Relaxed structures: Fm-3m TiN(100) on P-3m1 SrMg2As2(10-11)

8 cells of TiN(100) on 2 of SrMg2As2(10-11), with [001] along [1-210]; the film is strained by +4.0% and −1.8% in the plane and −0.1% along its normal. The learned potential PET-MAD placed the film on the substrate, for up to three pairs of terminations. DFT then relaxed up to 6 Å on each side of the interface, with the rest of the substrate held and the rest of the film rigid, and the same atoms of each slab alone.

The interface (24 As, 24 Mg, 48 N, 12 Sr and 48 Ti atoms), relaxed in r2SCAN+rVV10:
156
Lattice="4.402 0 0 0 16.6283 0 0 0 44.8" pbc="T T F"
Mg 2.199 4.292 6.74
Mg 4.4 12.606 6.74
As 4.401 5.594 7.152
As 2.2 13.909 7.152
Sr 2.199 7.932 7.419
Sr 4.4 16.247 7.419
As 2.199 1.861 7.652
As 4.4 10.175 7.652
Mg 4.401 3.101 8.49
Mg 2.2 11.416 8.49
Mg 4.401 6.01 9.798
Mg 2.2 14.324 9.798
As 2.199 7.33 10.546
As 4.4 15.645 10.546
Sr 2.199 1.328 10.819
Sr 4.4 9.642 10.819
As 4.401 3.625 11.088
As 2.2 11.939 11.088
Mg 2.201 4.927 11.809
Mg 0 13.241 11.809
Mg 2.201 7.78 13.197
Mg 0 16.094 13.197
As 2.201 0.765 13.957
As 0 9.079 13.957
Sr 0 3.07 14.197
Sr 2.201 11.384 14.197
As 2.201 5.376 14.437
As 0 13.69 14.437
Mg 0 6.675 15.197
Mg 2.201 14.989 15.197
Mg 2.201 1.213 16.585
Mg 0 9.528 16.585
As 0 2.513 17.345
As 2.201 10.827 17.345
Sr 2.201 4.818 17.585
Sr 0 13.132 17.585
As 0 7.124 17.825
As 2.201 15.438 17.825
Mg 0 0.109 18.585
Mg 2.201 8.423 18.585
Mg 0 2.961 19.973
Mg 2.201 11.276 19.973
As 0 12.577 20.669
As 2.201 4.262 20.755
Sr 2.202 14.88 20.903
Sr 0.001 6.536 21.062
As 0.001 0.543 21.184
As 2.201 8.859 21.261
Mg 2.202 1.841 21.909
Mg 0 10.195 21.977
Mg 0.002 13.09 23.241
Mg 2.203 4.681 23.451
As 2.203 14.426 24.018
Sr 0.002 16.498 24.242
As 0.002 5.86 24.395
As 2.204 2.136 24.517
Sr 2.204 8.379 24.48
As 0.002 10.74 24.602
Mg 0.003 3.232 25.176
Mg 2.204 12.206 25.212
N 0.008 2.504 27.366
N 2.21 8.675 27.398
N 2.209 12.773 27.359
N 0.008 14.94 27.416
N 2.209 0.364 27.467
Ti 2.208 2.452 27.497
N 2.209 4.573 27.5
Ti 2.208 14.935 27.52
Ti 0.008 0.375 27.633
Ti 0.009 4.653 27.618
Ti 2.21 6.608 27.648
N 0.009 6.65 27.578
N 0.008 10.751 27.632
Ti 0.008 12.815 27.609
Ti 0.008 8.7 27.654
Ti 2.211 10.696 27.672
N 2.209 2.456 29.55
N 2.209 14.929 29.54
N 0.008 0.381 29.573
Ti 2.209 0.385 29.601
Ti 0.008 2.486 29.579
N 0.008 4.543 29.604
Ti 2.209 4.514 29.628
N 2.21 6.611 29.613
N 0.008 8.689 29.623
N 2.21 10.765 29.628
N 0.008 12.85 29.581
Ti 2.209 12.846 29.605
Ti 0.008 14.913 29.598
Ti 0.009 6.613 29.67
Ti 2.209 8.684 29.659
Ti 0.009 10.778 29.677
Ti 0.009 0.378 31.665
N 2.21 0.377 31.708
Ti 2.21 2.449 31.666
N 0.008 2.452 31.706
Ti 0.009 4.525 31.685
N 2.21 4.528 31.724
N 0.009 6.61 31.746
Ti 2.21 6.611 31.694
Ti 0.009 8.691 31.704
N 2.21 8.691 31.741
N 0.009 10.774 31.749
Ti 2.21 10.772 31.695
Ti 0.009 12.864 31.673
N 2.21 12.854 31.714
N 0.009 14.931 31.708
Ti 2.21 14.927 31.657
N 0.011 0.377 33.787
Ti 2.208 0.378 33.816
Ti 0.007 2.456 33.816
N 2.212 2.455 33.787
N 0.011 4.534 33.787
Ti 2.208 4.535 33.816
Ti 0.007 6.613 33.816
N 2.212 6.612 33.787
N 0.011 8.691 33.787
Ti 2.208 8.692 33.816
Ti 0.007 10.771 33.816
N 2.212 10.77 33.787
N 0.011 12.848 33.787
Ti 2.208 12.849 33.816
Ti 0.007 14.928 33.816
N 2.212 14.927 33.787
Ti 0.01 0.376 35.89
N 2.212 0.375 35.911
N 0.011 2.454 35.911
Ti 2.211 2.454 35.89
Ti 0.01 4.532 35.89
N 2.212 4.532 35.911
N 0.011 6.611 35.911
Ti 2.211 6.611 35.89
Ti 0.01 8.69 35.89
N 2.212 8.69 35.911
N 0.011 10.768 35.911
Ti 2.211 10.768 35.89
Ti 0.01 12.847 35.89
N 2.212 12.847 35.911
N 0.011 14.925 35.911
Ti 2.211 14.925 35.89
Ti 2.213 0.375 37.882
Ti 0.012 2.453 37.882
Ti 2.213 4.532 37.882
Ti 0.012 6.611 37.882
Ti 2.213 8.689 37.882
Ti 0.012 10.768 37.882
Ti 2.213 12.846 37.882
Ti 0.012 14.925 37.882
N 0.014 0.377 38.056
N 2.215 2.455 38.056
N 0.014 4.534 38.056
N 2.215 6.612 38.056
N 0.014 8.691 38.056
N 2.215 10.77 38.056
N 0.014 12.848 38.056
N 2.215 14.927 38.056

The strained slab of Fm-3m TiN(100) alone (48 N and 48 Ti atoms), relaxed in r2SCAN+rVV10:
96
Lattice="4.402 0 0 0 16.6283 0 0 0 24" pbc="T T F"
N 2.213 0.368 6.711
N 0.012 2.446 6.711
N 2.212 4.525 6.711
N 0.012 6.604 6.711
N 2.212 8.682 6.711
N 0.012 10.761 6.711
N 2.212 12.839 6.711
N 0.012 14.918 6.711
Ti 0.012 0.368 6.877
Ti 2.213 2.446 6.877
Ti 0.012 4.525 6.877
Ti 2.212 6.604 6.877
Ti 0.012 8.682 6.877
Ti 2.212 10.761 6.877
Ti 0.012 12.839 6.877
Ti 2.212 14.918 6.877
N 0.012 0.368 8.841
N 2.213 2.447 8.841
N 0.012 4.525 8.841
N 2.212 6.604 8.841
N 0.012 8.682 8.841
N 2.213 10.761 8.841
N 0.012 12.839 8.841
N 2.213 14.918 8.841
Ti 2.213 0.368 8.89
Ti 0.012 2.447 8.89
Ti 2.213 4.525 8.89
Ti 0.012 6.604 8.89
Ti 2.213 8.682 8.89
Ti 0.012 10.761 8.89
Ti 2.213 12.839 8.89
Ti 0.012 14.918 8.89
Ti 0.012 0.368 10.93
Ti 2.213 2.447 10.93
Ti 0.011 4.525 10.93
Ti 2.213 6.604 10.93
Ti 0.012 8.682 10.93
Ti 2.212 10.761 10.93
Ti 0.012 12.839 10.93
Ti 2.213 14.918 10.93
N 2.212 0.368 10.98
N 0.012 2.447 10.98
N 2.211 4.525 10.98
N 0.013 6.604 10.98
N 2.212 8.682 10.98
N 0.011 10.761 10.98
N 2.212 12.839 10.98
N 0.012 14.918 10.98
N 0.014 0.368 13.041
N 2.215 2.447 13.041
N 0.014 4.525 13.041
N 2.215 6.604 13.041
N 0.014 8.682 13.041
N 2.215 10.761 13.041
N 0.014 12.839 13.041
N 2.215 14.918 13.041
Ti 2.211 0.369 13.069
Ti 0.01 2.447 13.069
Ti 2.211 4.526 13.069
Ti 0.01 6.605 13.069
Ti 2.211 8.683 13.069
Ti 0.01 10.762 13.069
Ti 2.211 12.84 13.069
Ti 0.01 14.919 13.069
Ti 0.013 0.367 15.143
Ti 2.214 2.445 15.143
Ti 0.013 4.524 15.143
Ti 2.214 6.602 15.143
Ti 0.013 8.681 15.143
Ti 2.214 10.759 15.143
Ti 0.013 12.838 15.143
Ti 2.214 14.916 15.143
N 2.215 0.366 15.164
N 0.014 2.445 15.164
N 2.215 4.524 15.164
N 0.014 6.602 15.164
N 2.215 8.681 15.164
N 0.014 10.759 15.164
N 2.215 12.838 15.164
N 0.014 14.916 15.164
Ti 2.216 0.366 17.135
Ti 0.015 2.445 17.135
Ti 2.216 4.523 17.135
Ti 0.015 6.602 17.135
Ti 2.216 8.68 17.135
Ti 0.015 10.759 17.135
Ti 2.216 12.837 17.135
Ti 0.015 14.916 17.135
N 0.017 0.368 17.309
N 2.217 2.446 17.309
N 0.017 4.525 17.309
N 2.217 6.604 17.309
N 0.017 8.682 17.309
N 2.217 10.761 17.309
N 0.017 12.839 17.309
N 2.217 14.918 17.309
